Relaxed structures: GdAsO4

In GdAsO4, every Gd atom was replaced by La, Nd, Sm or Er. Each began in the structure of GdAsO4, and the atoms and the lattice relaxed within its symmetry.

GdAsO4 (I41/a), spin-polarized, relaxed in HSE06:
{"group": "I4_1/a", "origin": 2, "cell": {"a": 5.045, "c": 11.38}, "sites": [["As", "4a", 0, 0.25, 0.125], ["Gd", "4b", 0, 0.25, 0.625], ["O", "16f", 0.1418, 0.002, 0.2029]]}

GdAsO4 (I41/a), spin-polarized, relaxed in r2SCANh:
{"group": "I4_1/a", "origin": 2, "cell": {"a": 5.036, "c": 11.345}, "sites": [["As", "4a", 0, 0.25, 0.125], ["Gd", "4b", 0, 0.25, 0.625], ["O", "16f", 0.1417, 0.0021, 0.2032]]}

LaAsO4 (I41/a), relaxed in PBEsol:
{"group": "I4_1/a", "origin": 2, "cell": {"a": 5.173, "c": 11.775}, "sites": [["As", "4a", 0, 0.25, 0.125], ["La", "4b", 0, 0.25, 0.625], ["O", "16f", 0.133, 0.005, 0.2025]]}

LaAsO4 (I41/a), relaxed in r2SCANh:
{"group": "I4_1/a", "origin": 2, "cell": {"a": 5.178, "c": 11.854}, "sites": [["As", "4a", 0, 0.25, 0.125], ["La", "4b", 0, 0.25, 0.625], ["O", "16f", 0.1285, 0.0065, 0.2013]]}

SmAsO4 (I41/a), spin-polarized, relaxed in PBEsol:
{"group": "I4_1/a", "origin": 2, "cell": {"a": 5.081, "c": 11.299}, "sites": [["As", "4a", 0, 0.25, 0.125], ["O", "16f", 0.1431, 0.0036, 0.2054], ["Sm", "4b", 0, 0.25, 0.625]]}

SmAsO4 (I41/a), spin-polarized, relaxed in r2SCAN:
{"group": "I4_1/a", "origin": 2, "cell": {"a": 5.086, "c": 11.489}, "sites": [["As", "4a", 0, 0.25, 0.125], ["O", "16f", 0.1394, 0.0021, 0.2021], ["Sm", "4b", 0, 0.25, 0.625]]}

SmAsO4 (I41/a), spin-polarized, relaxed in r2SCANh:
{"group": "I4_1/a", "origin": 2, "cell": {"a": 5.072, "c": 11.458}, "sites": [["As", "4a", 0, 0.25, 0.125], ["O", "16f", 0.1387, 0.0025, 0.2022], ["Sm", "4b", 0, 0.25, 0.625]]}

ErAsO4 (I41/a), spin-polarized, relaxed in HSE06:
{"group": "I4_1/a", "origin": 2, "cell": {"a": 4.985, "c": 11.134}, "sites": [["As", "4a", 0, 0.25, 0.125], ["Er", "4b", 0, 0.25, 0.625], ["O", "16f", 0.1453, 0.4992, 0.7958]]}

ErAsO4 (I41/a), spin-polarized, relaxed in r2SCANh:
{"group": "I4_1/a", "origin": 2, "cell": {"a": 4.969, "c": 11.108}, "sites": [["As", "4a", 0, 0.25, 0.125], ["Er", "4b", 0, 0.25, 0.625], ["O", "16f", 0.147, 0.4995, 0.7956]]}

ErAsO4 (I41/a), held on the lattice of GdAsO4, spin-polarized, relaxed in PBEsol:
{"group": "I4_1/a", "origin": 2, "cell": {"a": 5.033, "c": 11.284}, "sites": [["As", "4a", 0, 0.25, 0.125], ["Er", "4b", 0, 0.25, 0.625], ["O", "16f", 0.1478, 0.4985, 0.7956]]}

ErAsO4 (I41/a), held on the lattice of GdAsO4, spin-polarized, relaxed in r2SCANh:
{"group": "I4_1/a", "origin": 2, "cell": {"a": 5.036, "c": 11.346}, "sites": [["As", "4a", 0, 0.25, 0.125], ["Er", "4b", 0, 0.25, 0.625], ["O", "16f", 0.1447, 0.4998, 0.7973]]}
